Relaxed structures from a DFT study of interstitial Mg at the threading screw (c-type) dislocation in GaN (P63mc)

They can include metastable forms and reference structures, such as a clean host or a free molecule. Learned potentials proposed many of the starting structures, and made any amorphous part.

The defect in the dipole's cell (Ga336MgN336, charge -2), relaxed in r2SCAN:
673
Lattice="17.5781 -19.2567 2.5678 20.6375 19.2567 -2.5087 0 0 10.3674" pbc="T T T"
N 15.395 13.272 -1.417
N 16.976 10.516 -1.348
N 23.316 10.574 -1.289
N 24.9 13.345 -1.277
N 20.151 10.54 -1.243
N 18.573 13.285 -1.206
N 21.734 13.323 -1.159
N 20.137 16.076 -0.959
N 23.303 16.099 -0.986
Ga 13.751 8.691 -0.925
Ga 26.509 8.762 -0.851
Ga 15.352 11.436 -0.816
Ga 15.345 5.944 -0.658
Ga 16.945 8.691 -0.687
Ga 24.921 11.494 -0.712
Ga 24.912 6.007 -0.646
Ga 20.139 8.709 -0.592
Ga 23.324 8.738 -0.648
Ga 18.546 11.442 -0.626
Ga 21.732 11.472 -0.59
Ga 16.956 14.179 -0.603
Ga 18.544 5.956 -0.505
Ga 21.735 5.974 -0.501
Ga 20.134 14.208 -0.467
Ga 23.323 14.23 -0.502
Ga 16.955 3.211 -0.323
Ga 20.147 3.221 -0.274
Ga 23.332 3.24 -0.341
Ga 18.526 16.946 -0.262
N 4.251 3.241 -0.242
Ga 21.709 16.967 -0.227
Ga 12.198 0.467 0.029
Ga 15.384 0.47 -0.001
Ga 18.567 0.471 0.008
Ga 21.739 0.481 0.01
N 7.494 3.228 0.066
N 32.856 3.251 0.103
N 9.264 0.394 0.243
Ga 2.632 2.29 0.24
Ga 17.008 -2.28 0.33
Ga 23.377 -2.266 0.361
Ga 5.826 2.288 0.362
Ga 34.476 2.262 0.404
Ga 13.827 -2.276 0.494
Ga 26.549 -2.241 0.548
N 9.049 5.939 0.504
N 31.246 5.986 0.543
Ga 31.286 2.189 0.667
N 29.632 3.215 0.724
N 10.616 8.683 0.689
Ga 24.974 -5.022 0.761
N 8.95 -3.131 0.793
N 10.738 3.209 0.813
N 29.662 8.748 0.78
N 7.433 -5.904 0.941
Ga 12.247 -5.01 0.928
Ga 9.048 2.385 0.879
Ga 7.39 5.028 0.879
Ga 32.881 5.027 0.921
Ga 10.637 -2.234 0.953
N 12.22 5.933 0.971
N 28.076 5.978 0.996
N 13.794 8.676 1.031
Ga 28.13 -5.042 1.15
N 31.413 -3.203 1.086
Ga 8.982 7.769 1.148
N 26.487 8.746 1.103
N 15.399 11.406 1.135
Ga 10.653 -7.75 1.172
N 24.903 11.506 1.242
N 5.819 -3.152 1.328
N 15.372 5.908 1.298
N 24.905 5.961 1.308
N 16.969 8.666 1.266
N 23.316 8.724 1.305
N 18.572 11.427 1.326
N 17.019 14.148 1.347
Ga 29.741 -7.799 1.425
Ga 9.066 -4.97 1.384
Ga 29.699 -2.313 1.395
N 13.799 3.132 1.441
N 26.509 3.174 1.369
Ga 10.581 5.019 1.394
Ga 29.726 5.011 1.385
N 18.554 5.922 1.449
N 20.146 8.69 1.36
N 21.733 11.476 1.363
Ga 7.477 -7.75 1.526
N 34.572 -3.22 1.461
N 21.734 5.941 1.454
Ga 12.163 7.777 1.531
N 20.155 14.227 1.486
N 23.319 14.257 1.452
Ga 31.336 -5.053 1.65
N 28.214 0.334 1.597
N 16.972 3.16 1.633
N 23.337 3.18 1.618
Ga 28.118 7.812 1.592
Ga 13.759 10.52 1.631
N 7.167 -0.364 1.675
N 20.154 3.174 1.681
Ga 26.525 10.576 1.743
N 18.577 16.984 1.693
N 21.732 17.006 1.727
Ga 5.878 -5.018 1.801
N 32.984 -0.453 1.815
N 4.173 -0.384 1.814
Ga 28.173 2.276 1.846
Ga 15.349 7.772 1.835
Ga 15.382 13.233 1.808
Ga 7.401 -2.244 1.903
N 1.041 -0.407 1.854
N 36.106 -0.422 1.9
N 24.955 0.407 1.914
Ga 13.752 5.023 1.869
Ga 26.539 5.049 1.854
Ga 24.935 7.812 1.875
Ga 16.959 10.508 1.882
Ga 23.34 10.56 1.941
N 29.47 -0.388 1.952
N 12.252 0.29 1.984
N 15.412 0.394 1.954
N 18.583 0.416 1.962
N 21.764 0.422 1.965
Ga 18.551 7.779 1.998
Ga 21.747 7.795 2.013
Ga 20.154 10.527 1.99
Ga 18.572 13.246 2.029
Ga 24.934 13.325 1.95
Ga 32.956 -2.353 2.096
Ga 12.229 2.219 2.06
Ga 16.953 5.036 2.099
Ga 23.348 5.051 2.099
Ga 21.745 13.299 2.071
Ga 4.252 -2.273 2.197
N 2.619 2.356 2.197
Ga 20.152 5.044 2.168
Ga 23.331 16.061 2.242
N 15.414 -16.017 2.321
N 18.618 -16.017 2.261
N 17.014 -2.335 2.284
N 20.201 -2.329 2.257
N 23.398 -2.335 2.32
Ga 8.808 0.349 2.32
Ga 15.383 2.287 2.322
Ga 24.961 2.303 2.282
N 5.804 2.384 2.312
Ga 20.147 16.038 2.271
N 13.838 -2.357 2.445
Ga 18.569 2.297 2.399
Ga 21.762 2.304 2.395
N 34.448 2.347 2.365
N 17.004 -13.283 2.525
N 20.211 -13.284 2.522
N 18.61 -5.07 2.49
N 21.802 -5.071 2.527
N 26.619 -2.395 2.524
Ga 31.37 0.357 2.548
N 18.607 -10.547 2.621
N 17.012 -7.806 2.646
N 20.208 -7.81 2.622
N 15.42 -5.074 2.598
Ga 2.606 0.466 2.595
Ga 5.719 0.479 2.595
N 13.804 -13.268 2.703
N 23.421 -13.298 2.698
N 21.81 -10.553 2.69
N 15.409 -10.538 2.712
N 24.992 -5.076 2.718
Ga 17.006 -0.452 2.704
Ga 26.553 -0.466 2.666
Ga 20.183 -0.447 2.7
Ga 23.371 -0.439 2.712
Ga 34.509 0.437 2.65
Ga 37.666 0.454 2.661
N 31.252 2.253 2.723
Ga 17.019 -16.971 2.81
N 13.816 -7.804 2.82
N 23.404 -7.817 2.75
Ga 13.847 -0.456 2.762
N 8.963 2.273 2.836
N 7.418 5.057 2.832
N 25.007 -10.574 2.914
N 12.236 -5.081 2.88
N 10.684 -2.415 2.912
N 32.835 5.062 2.871
N 12.206 -10.52 2.951
N 26.583 -7.848 3.02
Ga 18.616 -3.2 2.981
Ga 21.8 -3.194 3.005
Ga 4.197 3.213 2.986
Ga 18.604 -14.221 3.075
N 10.614 -7.756 3.128
N 28.162 -5.174 3.105
Ga 15.446 -3.205 3.078
Ga 10.72 -0.529 3.117
N 9.027 7.756 3.106
Ga 15.417 -14.227 3.157
Ga 21.788 -14.223 3.157
Ga 17.028 -5.956 3.216
Ga 20.205 -5.953 3.184
Ga 24.989 -3.181 3.162
Ga 17.014 -11.47 3.259
Ga 20.197 -11.468 3.251
Ga 18.611 -8.712 3.269
Ga 21.79 -8.713 3.326
Ga 23.381 -5.953 3.3
N 9.015 -4.98 3.344
N 29.832 -2.704 3.318
Ga 7.373 3.179 3.279
Ga 32.821 3.156 3.288
N 29.643 5.005 3.349
Ga 13.83 -11.459 3.426
Ga 23.376 -11.478 3.407
Ga 15.432 -8.712 3.366
N 29.786 -7.835 3.381
Ga 13.856 -5.966 3.404
Ga 12.306 -3.232 3.38
N 10.624 4.966 3.355
Ga 24.96 -8.735 3.533
N 7.437 -7.74 3.482
N 12.203 7.74 3.49
N 28.073 7.81 3.544
Ga 12.241 -8.694 3.602
Ga 26.523 -6.005 3.588
N 31.424 -5.133 3.595
N 13.796 10.505 3.588
Ga 10.653 -11.459 3.732
Ga 28.117 -3.354 3.656
Ga 8.976 5.92 3.729
N 26.493 10.579 3.696
Ga 10.659 -5.923 3.751
N 5.851 -4.97 3.758
Ga 29.516 -0.929 3.845
N 27.967 2.226 3.812
N 13.795 4.98 3.826
N 26.466 5.047 3.805
Ga 31.278 5.943 3.769
N 15.38 7.75 3.791
N 24.9 7.811 3.827
N 16.985 10.505 3.835
N 15.422 13.243 3.761
Ga 9.066 -8.684 3.935
Ga 28.148 -8.73 3.855
N 7.436 -2.163 3.861
Ga 10.571 8.689 3.917
N 20.156 10.536 3.942
N 23.322 10.565 3.893
N 24.905 13.337 3.904
Ga 29.754 -5.994 4.001
Ga 9.084 -3.156 3.997
N 33.088 -2.436 4.019
N 12.239 2.177 4.004
Ga 10.562 3.136 4.005
Ga 29.626 3.167 4.033
N 18.562 7.765 3.951
N 21.734 7.787 3.965
Ga 29.702 8.732 4.006
N 18.578 13.281 3.983
N 21.74 13.318 4.024
N 16.968 5.005 4.053
N 20.143 5.02 4.12
N 23.312 5.033 4.051
Ga 7.482 -5.921 4.168
N 4.265 -2.226 4.152
N 24.88 2.262 4.233
Ga 12.153 5.926 4.199
Ga 28.109 5.971 4.211
N 20.151 16.071 4.224
N 23.31 16.095 4.197
Ga 31.393 -3.306 4.32
N 31.321 -0.373 4.285
N 15.381 2.245 4.275
N 21.726 2.269 4.347
Ga 13.752 8.686 4.26
Ga 26.522 8.738 4.327
N 18.556 2.262 4.353
Ga 15.362 11.42 4.367
N 2.657 0.508 4.546
N 5.855 0.54 4.526
Ga 15.346 5.942 4.525
Ga 24.926 5.989 4.535
Ga 16.949 8.685 4.497
Ga 23.333 8.729 4.534
Ga 24.928 11.484 4.469
Ga 5.902 -3.169 4.553
N 26.344 -0.578 4.597
N 34.519 0.5 4.585
N 37.693 0.501 4.611
Ga 26.511 3.248 4.606
Ga 20.144 8.705 4.592
Ga 18.549 11.439 4.56
Ga 21.737 11.467 4.593
Ga 16.956 14.177 4.591
Ga 34.588 -3.321 4.723
N 13.774 -0.505 4.717
N 16.97 -0.491 4.658
N 20.145 -0.488 4.651
N 23.294 -0.494 4.658
Ga 13.743 3.198 4.664
Ga 18.547 5.953 4.678
Ga 21.741 5.968 4.683
Ga 20.139 14.205 4.716
Ga 23.328 14.225 4.681
N 17.006 -16.91 4.768
Ga 23.336 3.228 4.848
N 18.593 -3.229 4.935
Ga 7.508 -0.399 4.913
Ga 27.907 0.486 4.935
N 4.246 3.241 4.942
Ga 16.955 3.21 4.86
Ga 20.148 3.218 4.91
Ga 18.542 16.949 4.911
N 18.6 -14.172 5.03
N 15.39 -3.228 5.034
N 21.794 -3.233 4.961
Ga 33.027 -0.666 4.989
Ga 4.262 -0.444 5.047
Ga 21.718 16.966 4.957
N 15.401 -14.18 5.113
N 21.797 -14.167 5.11
N 20.205 -5.969 5.138
N 25.007 -3.246 5.124
Ga 1.064 -0.457 5.081
Ga 36.098 -0.468 5.125
N 10.466 -0.4 5.096
N 17.002 -11.441 5.213
N 20.203 -11.44 5.204
N 18.605 -8.705 5.222
N 17.002 -5.965 5.17
Ga 12.198 0.466 5.212
Ga 15.384 0.469 5.182
Ga 18.565 0.468 5.19
Ga 21.735 0.475 5.191
Ga 24.886 0.482 5.166
N 7.492 3.229 5.25
N 15.403 -8.699 5.319
N 21.807 -8.712 5.28
N 23.408 -5.979 5.257
N 12.168 -3.198 5.343
N 32.774 3.317 5.272
N 23.403 -11.457 5.361
N 13.8 -11.438 5.379
N 13.796 -5.955 5.36
N 9.265 0.394 5.425
Ga 2.624 2.291 5.423
Ga 18.593 -16.05 5.49
N 25.005 -8.734 5.489
N 26.608 -5.986 5.547
Ga 17.008 -2.282 5.513
Ga 20.194 -2.281 5.485
Ga 23.384 -2.271 5.546
Ga 5.824 2.288 5.546
Ga 15.399 -16.067 5.559
N 12.2 -8.69 5.558
N 28.27 -3.209 5.631
Ga 34.387 2.276 5.596
N 10.606 -11.454 5.689
N 10.594 -5.921 5.709
Ga 18.61 -5.034 5.72
Ga 13.827 -2.278 5.677
Ga 30.42 0.525 5.679
N 9.049 5.942 5.688
N 31.214 6.031 5.729
Ga 17.003 -13.304 5.754
Ga 20.187 -13.297 5.752
N 28.194 -8.747 5.813
Ga 15.427 -5.033 5.829
Ga 21.796 -5.033 5.756
Ga 26.582 -2.268 5.763
Ga 13.818 -13.308 5.92
Ga 23.371 -13.306 5.925
Ga 15.419 -10.545 5.94
Ga 18.602 -10.545 5.851
Ga 21.787 -10.547 5.92
N 9.023 -8.682 5.891
Ga 17.017 -7.789 5.876
Ga 20.201 -7.789 5.852
Ga 24.976 -5.03 5.949
N 10.617 8.69 5.873
Ga 23.385 -7.793 5.981
N 29.8 -5.99 5.96
N 8.952 -3.135 5.976
N 10.736 3.211 5.996
N 29.378 3.472 5.969
N 29.651 8.779 5.962
Ga 24.973 -10.563 6.144
Ga 13.833 -7.784 6.05
N 7.436 -5.912 6.123
Ga 12.246 -5.014 6.112
Ga 10.637 -2.235 6.136
Ga 9.047 2.387 6.063
Ga 7.389 5.03 6.062
Ga 32.877 5.097 6.096
Ga 12.235 -10.538 6.176
Ga 31.124 2.666 6.197
N 12.219 5.936 6.155
N 27.982 6.101 6.159
N 13.791 8.683 6.215
Ga 26.564 -7.8 6.252
Ga 28.159 -5.024 6.34
N 31.473 -3.277 6.262
Ga 8.983 7.773 6.332
N 26.452 8.795 6.28
N 15.398 11.415 6.321
Ga 10.652 -7.759 6.354
N 24.888 11.525 6.423
N 5.823 -3.156 6.511
N 26.377 3.316 6.548
N 15.369 5.912 6.481
N 24.852 6.02 6.485
N 16.965 8.672 6.45
N 20.135 8.703 6.544
N 23.294 8.749 6.486
N 18.559 11.449 6.512
N 21.722 11.488 6.545
N 16.988 14.201 6.543
Ga 29.742 -7.808 6.611
Ga 9.067 -4.974 6.567
N 13.796 3.134 6.624
Ga 10.58 5.021 6.577
Ga 29.621 5.209 6.613
N 18.546 5.928 6.632
N 21.714 5.956 6.636
N 23.31 14.264 6.635
Ga 7.479 -7.759 6.708
N 34.579 -3.223 6.677
Ga 12.162 7.781 6.715
N 20.145 14.235 6.669
Ga 31.371 -5.095 6.822
Ga 29.886 -2.332 6.753
N 27.723 0.617 6.769
N 16.964 3.163 6.816
N 23.292 3.202 6.801
Ga 28.082 7.893 6.781
Ga 13.756 10.529 6.814
N 7.17 -0.366 6.857
N 33.154 -0.423 6.908
N 20.136 3.18 6.864
Ga 26.51 10.608 6.928
N 18.566 16.993 6.866
N 21.724 17.007 6.911
Ga 5.88 -5.023 6.984
N 1.067 -0.408 7.034
N 4.182 -0.386 6.996
Ga 26.482 5.141 7.043
Ga 15.346 7.776 7.018
Ga 15.376 13.24 6.999
Ga 7.403 -2.246 7.086
N 36.18 -0.419 7.076
N 15.405 0.396 7.137
N 18.566 0.418 7.145
N 21.719 0.427 7.146
N 24.837 0.423 7.113
Ga 27.994 2.396 7.086
Ga 13.749 5.025 7.052
Ga 24.91 7.851 7.059
Ga 16.955 10.515 7.067
Ga 23.327 10.577 7.125
Ga 24.926 13.337 7.135
N 30.326 -0.567 7.151
N 12.249 0.292 7.167
Ga 12.227 2.221 7.243
Ga 18.545 7.784 7.182
Ga 21.735 7.807 7.195
Ga 20.143 10.542 7.173
Ga 18.551 13.276 7.21
Ga 32.951 -2.273 7.273
Ga 16.948 5.038 7.282
Ga 23.326 5.069 7.279
Ga 21.735 13.308 7.255
N 18.603 -16.02 7.446
Ga 4.257 -2.275 7.38
N 20.193 -2.33 7.441
Ga 24.917 2.324 7.448
N 2.622 2.357 7.38
Ga 20.142 5.049 7.351
Ga 23.325 16.065 7.425
N 15.37 -16.027 7.52
N 17.011 -2.335 7.468
N 23.381 -2.333 7.503
Ga 8.81 0.349 7.501
Ga 15.378 2.288 7.505
N 5.805 2.383 7.495
Ga 20.131 16.042 7.453
N 13.837 -2.355 7.628
Ga 18.558 2.299 7.582
Ga 21.74 2.308 7.577
N 34.427 2.363 7.56
N 16.997 -13.286 7.709
N 20.208 -13.285 7.706
N 18.61 -5.071 7.673
N 21.801 -5.074 7.711
N 26.606 -2.333 7.729
N 18.606 -10.548 7.805
N 17.013 -7.805 7.828
N 20.208 -7.811 7.805
N 15.42 -5.072 7.781
Ga 26.511 -0.376 7.841
Ga 34.596 0.427 7.827
Ga 2.621 0.466 7.779
Ga 5.725 0.478 7.778
Ga 37.707 0.459 7.85
N 23.42 -13.295 7.881
N 13.803 -13.245 7.875
N 21.81 -10.552 7.874
N 15.411 -10.532 7.893
N 23.406 -7.812 7.935
N 24.996 -5.065 7.903
Ga 13.843 -0.454 7.945
Ga 16.997 -0.452 7.888
Ga 20.159 -0.447 7.884
Ga 23.314 -0.438 7.897
Mg 31.742 0.671 7.944
Ga 16.995 -16.971 7.993
N 13.817 -7.799 8.003
N 8.964 2.274 8.02
N 7.419 5.058 8.016
N 32.871 5.174 8.05
N 25.01 -10.566 8.099
N 12.206 -10.505 8.132
N 12.236 -5.077 8.063
N 10.683 -2.412 8.096
N 31.204 2.649 8.093
N 26.593 -7.825 8.206
Ga 18.612 -3.201 8.164
Ga 21.792 -3.198 8.187
Ga 4.2 3.214 8.169
Ga 15.404 -14.224 8.336
Ga 18.599 -14.221 8.258
Ga 21.787 -14.222 8.34
N 10.614 -7.745 8.311
N 28.182 -5.098 8.292
Ga 15.444 -3.204 8.261
Ga 24.985 -3.165 8.332
Ga 10.719 -0.527 8.301
N 9.028 7.758 8.29
Ga 17.012 -11.47 8.442
Ga 20.197 -11.468 8.435
Ga 17.028 -5.956 8.399
Ga 20.205 -5.955 8.368
Ga 15.434 -8.707 8.547
Ga 18.611 -8.713 8.452
Ga 21.793 -8.711 8.509
Ga 23.385 -5.948 8.484
N 9.014 -4.974 8.527
Ga 7.375 3.18 8.463
Ga 32.893 3.31 8.531
N 10.625 4.967 8.539
Ga 23.378 -11.474 8.59
Ga 13.834 -11.44 8.607
N 29.784 -7.816 8.568
Ga 13.856 -5.962 8.587
Ga 12.305 -3.23 8.563
N 29.602 5.159 8.557
Ga 24.968 -8.723 8.715
N 7.431 -7.725 8.665
N 29.867 -2.563 8.696
N 12.203 7.742 8.673
N 28.053 7.861 8.736
Ga 12.242 -8.681 8.785
Ga 26.545 -5.97 8.762
N 31.43 -5.121 8.775
Ga 28.14 -3.249 8.84
N 13.793 10.512 8.77
Ga 10.648 -11.418 8.916
Ga 10.659 -5.915 8.934
N 5.847 -4.964 8.942
Ga 8.977 5.921 8.913
N 26.483 10.6 8.883
Ga 28.149 -8.72 9.04
N 7.434 -2.16 9.045
Ga 29.832 -0.606 9.016
N 27.979 2.348 9.035
N 13.795 4.981 9.01
N 26.452 5.096 9.002
Ga 31.288 5.994 8.953
N 15.379 7.753 8.974
N 24.89 7.831 9.014
Ga 9.063 -8.66 9.12
Ga 29.655 3.293 9.129
N 18.558 7.77 9.135
N 21.729 7.794 9.148
Ga 10.572 8.692 9.1
Ga 29.749 -5.967 9.181
Ga 9.083 -3.152 9.181
N 32.997 -2.271 9.228
N 12.24 2.178 9.187
Ga 10.563 3.137 9.189
N 16.967 5.007 9.237
N 23.304 5.046 9.235
Ga 29.7 8.751 9.192
N 4.261 -2.224 9.335
N 20.14 5.024 9.304
Ga 7.479 -5.91 9.352
N 24.877 2.294 9.409
Ga 12.154 5.927 9.382
Ga 28.088 6.029 9.411
Ga 31.4 -3.315 9.52
N 15.381 2.246 9.459
N 18.556 2.263 9.537
N 21.725 2.274 9.532
Ga 5.899 -3.165 9.738
N 2.66 0.507 9.731
N 5.856 0.54 9.71
N 16.972 -0.489 9.843
N 20.149 -0.485 9.838
N 26.412 -0.476 9.824
N 34.544 0.492 9.794
N 37.702 0.5 9.802
Ga 13.743 3.199 9.848
Ga 26.503 3.28 9.778
Ga 34.531 -3.236 9.877
N 13.775 -0.504 9.901
N 23.303 -0.485 9.851
N 31.347 0.462 9.949
N 17.01 -16.906 9.951
Ga 28.069 0.501 9.962
N 18.593 -3.226 10.119
N 21.791 -3.23 10.144
Ga 7.509 -0.398 10.098
N 18.605 -14.168 10.212
N 15.391 -3.225 10.217
Ga 32.925 -0.503 10.242
Ga 4.264 -0.444 10.232
N 15.407 -14.163 10.293
N 21.799 -14.166 10.293
N 20.205 -5.967 10.322
N 24.994 -3.231 10.294
Ga 1.069 -0.459 10.269
Ga 36.108 -0.478 10.313
N 10.466 -0.399 10.281
Ga 24.896 0.511 10.317
N 17.007 -11.434 10.396
N 20.205 -11.438 10.388
N 18.607 -8.701 10.405
N 17.004 -5.96 10.353
N 23.408 -5.974 10.441
N 23.404 -11.457 10.544
N 15.409 -8.685 10.501
N 21.808 -8.71 10.463
N 13.798 -5.948 10.543
N 12.168 -3.194 10.527
N 13.815 -11.4 10.562
Ga 15.407 -16.053 10.73
Ga 18.599 -16.045 10.673
N 12.202 -8.673 10.741
N 25.004 -8.736 10.671
N 26.596 -5.991 10.721
Ga 20.193 -2.278 10.669
N 28.196 -3.235 10.799
Ga 17.011 -13.298 10.937
Ga 20.191 -13.295 10.935
N 10.609 -11.41 10.872
N 10.593 -5.914 10.893
Ga 18.612 -5.031 10.904
Ga 21.795 -5.03 10.94
Ga 18.607 -10.542 11.035
N 28.194 -8.742 10.997
Ga 20.203 -7.787 11.036
Ga 15.429 -5.029 11.013
Ga 13.854 -13.255 11.115
Ga 23.372 -13.306 11.108
Ga 15.433 -10.525 11.127
Ga 21.789 -10.545 11.103
N 9.021 -8.664 11.075
Ga 17.023 -7.781 11.061
N 29.791 -5.973 11.141
Ga 13.837 -7.775 11.234
Ga 23.386 -7.791 11.163
Ga 24.973 -10.564 11.327
Ga 12.243 -10.517 11.362
Ga 26.558 -7.803 11.433
